Relaxed crystal structures

Ba3Au2Al2O5 (I213), relaxed in r2SCAN:
{"group": "I2_13", "cell": {"a": 9.81}, "sites": [["Ba", "12b", 0.3995, 0, 0.25], ["Al", "8a", 0.0935, 0.0935, 0.0935], ["Au", "8a", 0.3159, 0.3159, 0.3159], ["O", "8a", 0.9916, 0.9916, 0.9916], ["O", "12b", 0.1232, 0, 0.25]]}

Sr3Au2Al2O5 (I213), relaxed in r2SCAN:
{"group": "I2_13", "cell": {"a": 9.502}, "sites": [["Sr", "12b", 0.4012, 0, 0.25], ["Al", "8a", 0.0938, 0.0938, 0.0938], ["Au", "8a", 0.3157, 0.3157, 0.3157], ["O", "8a", 0.9885, 0.9885, 0.9885], ["O", "12b", 0.1338, 0, 0.25]]}

Ba2SrAu2Al2O5 (I212121), relaxed in r2SCAN:
{"group": "I2_12_12_1", "cell": {"a": 9.712, "b": 9.779, "c": 9.629}, "sites": [["Sr", "4a", 0.3943, 0, 0.25], ["Ba", "4b", 0.25, 0.4025, 0], ["Ba", "4c", 0, 0.25, 0.4016], ["Al", "8d", 0.0942, 0.094, 0.0913], ["Au", "8d", 0.3267, 0.3093, 0.3114], ["O", "8d", 0.9959, 0.9918, 0.9828], ["O", "4a", 0.1261, 0, 0.25], ["O", "4b", 0.25, 0.1272, 0], ["O", "4c", 0, 0.25, 0.1233]]}

Ba3Al2O5Te (P213), relaxed in r2SCAN:
{"group": "P2_13", "cell": {"a": 9.844}, "sites": [["Ba", "12b", 0.4031, 0.9942, 0.2441], ["Al", "4a", 0.0827, 0.0827, 0.0827], ["Al", "4a", 0.6065, 0.6065, 0.6065], ["Te", "4a", 0.3081, 0.3081, 0.3081], ["O", "4a", 0.9802, 0.9802, 0.9802], ["O", "4a", 0.5059, 0.5059, 0.5059], ["O", "12b", 0.1287, 0.9729, 0.2271]]}

Ba3HgAl2O5Te (P213), relaxed in r2SCAN:
{"group": "P2_13", "cell": {"a": 9.939}, "sites": [["Ba", "12b", 0.3936, 0.9964, 0.2403], ["Al", "4a", 0.0822, 0.0822, 0.0822], ["Al", "4a", 0.6036, 0.6036, 0.6036], ["Te", "4a", 0.313, 0.313, 0.313], ["Hg", "4a", 0.8306, 0.8306, 0.8306], ["O", "4a", 0.981, 0.981, 0.981], ["O", "4a", 0.504, 0.504, 0.504], ["O", "12b", 0.1214, 0.9795, 0.232]]}

Ba3Sr3Au4Al4O10 (R3), relaxed in r2SCAN:
{"group": "R3", "cell": {"a": 13.676, "c": 8.337}, "sites": [["Sr", "9b", 0.8158, 0.038, 0.4333], ["Ba", "9b", 0.1833, 0.4654, 0.5651], ["Al", "3a", 0, 0, 0.1926], ["Al", "9b", 0.893, 0.2915, 0.6076], ["Au", "3a", 0, 0, 0.6178], ["Au", "9b", 0.0432, 0.5909, 0.4574], ["O", "3a", 0, 0, 0.9845], ["O", "9b", 0.8159, 0.1515, 0.6667], ["O", "9b", 0.9895, 0.12, 0.2546], ["O", "9b", -0.0023, 0.3721, 0.7562]]}

Ba2SrAu2Al2O5 (P1), relaxed in r2SCAN:
{"group": "P1", "cell": {"a": 8.41, "b": 8.413, "c": 8.412, "alpha": 109.91, "beta": 109.15, "gamma": 109.49}, "sites": [["Sr", "1a", 0.25, 0.65, 0.4], ["Sr", "1a", 0.3948, 0.2441, 0.6514], ["Ba", "1a", 0.6529, 0.3965, 0.2532], ["Ba", "1a", 0.7461, 0.8448, 0.1036], ["Ba", "1a", 0.1, 0.7465, 0.8537], ["Ba", "1a", 0.8445, 0.0946, 0.7521], ["Al", "1a", 0.1881, 0.1866, 0.1959], ["Al", "1a", 0.498, -0.0008, 0.3207], ["Al", "1a", 0.3109, 0.4948, 0.005], ["Al", "1a", 0.0041, 0.3123, 0.5067], ["Au", "1a", 0.6148, 0.6201, 0.6327], ["Au", "1a", 0.492, -0.0087, 0.8618], ["Au", "1a", 0.8715, 0.5017, 0.0103], ["Au", "1a", 0.0119, 0.8701, 0.5079], ["O", "1a", 0.9815, 0.9823, 0.9874], ["O", "1a", 0.4852, -0.0039, 0.5212], ["O", "1a", 0.5069, 0.4811, -0.0105], ["O", "1a", 0.0124, 0.517, 0.4965], ["O", "1a", 0.2503, 0.38, 0.1393], ["O", "1a", 0.1297, 0.239, 0.3876], ["O", "1a", 0.3741, 0.1218, 0.2524], ["O", "1a", 0.7504, 0.1284, 0.3872], ["O", "1a", 0.3813, 0.7481, 0.1349], ["O", "1a", 0.1207, 0.3772, 0.7578]]}

Ba2SrAu2Al2O5 (I4/mmm), relaxed in r2SCAN:
{"group": "I4/mmm", "cell": {"a": 3.797, "c": 26.854}, "sites": [["Sr", "2b", 0, 0, 0.5], ["Ba", "4e", 0, 0, 0.3526], ["Al", "4e", 0, 0, 0.066], ["Au", "4e", 0, 0, 0.2238], ["O", "2a", 0, 0, 0], ["O", "8g", 0, 0.5, 0.0774]]}

Ba2SrAu2Al2O5 (P1), relaxed in r2SCAN:
{"group": "P1", "cell": {"a": 5.207, "b": 6.86, "c": 13.664, "alpha": 75.65, "beta": 79.18, "gamma": 89.07}, "sites": [["Ba", "1a", 0, 0, 0], ["Ba", "1a", 0.0925, 0.9406, 0.6943], ["Ba", "1a", 0.2601, 0.9368, 0.3771], ["Ba", "1a", 0.8407, 0.5123, 0.2924], ["Sr", "1a", 0.4867, 0.574, 0.9039], ["Sr", "1a", 0.646, 0.5518, 0.598], ["Au", "1a", 0.3526, 0.2764, 0.1418], ["Au", "1a", 0.4438, 0.6938, 0.1326], ["Au", "1a", 0.8161, 0.0873, 0.2223], ["Au", "1a", 0.901, 0.4676, 0.0535], ["Al", "1a", 0.0273, 0.3879, 0.7592], ["Al", "1a", 0.1665, 0.3716, 0.5005], ["Al", "1a", 0.5224, 0.1423, 0.7929], ["Al", "1a", 0.6499, 0.1208, 0.5345], ["O", "1a", 0.0337, 0.59, 0.4377], ["O", "1a", 0.119, 0.38, 0.6296], ["O", "1a", 0.3236, 0.3535, 0.8063], ["O", "1a", 0.3492, 0.9178, 0.8552], ["O", "1a", 0.5022, 0.3333, 0.4636], ["O", "1a", 0.5049, 0.891, 0.5397], ["O", "1a", 0.6052, 0.1492, 0.6614], ["O", "1a", 0.8221, 0.1749, 0.8297], ["O", "1a", 0.8485, 0.6053, 0.7537], ["O", "1a", 0.9908, 0.1599, 0.489]]}
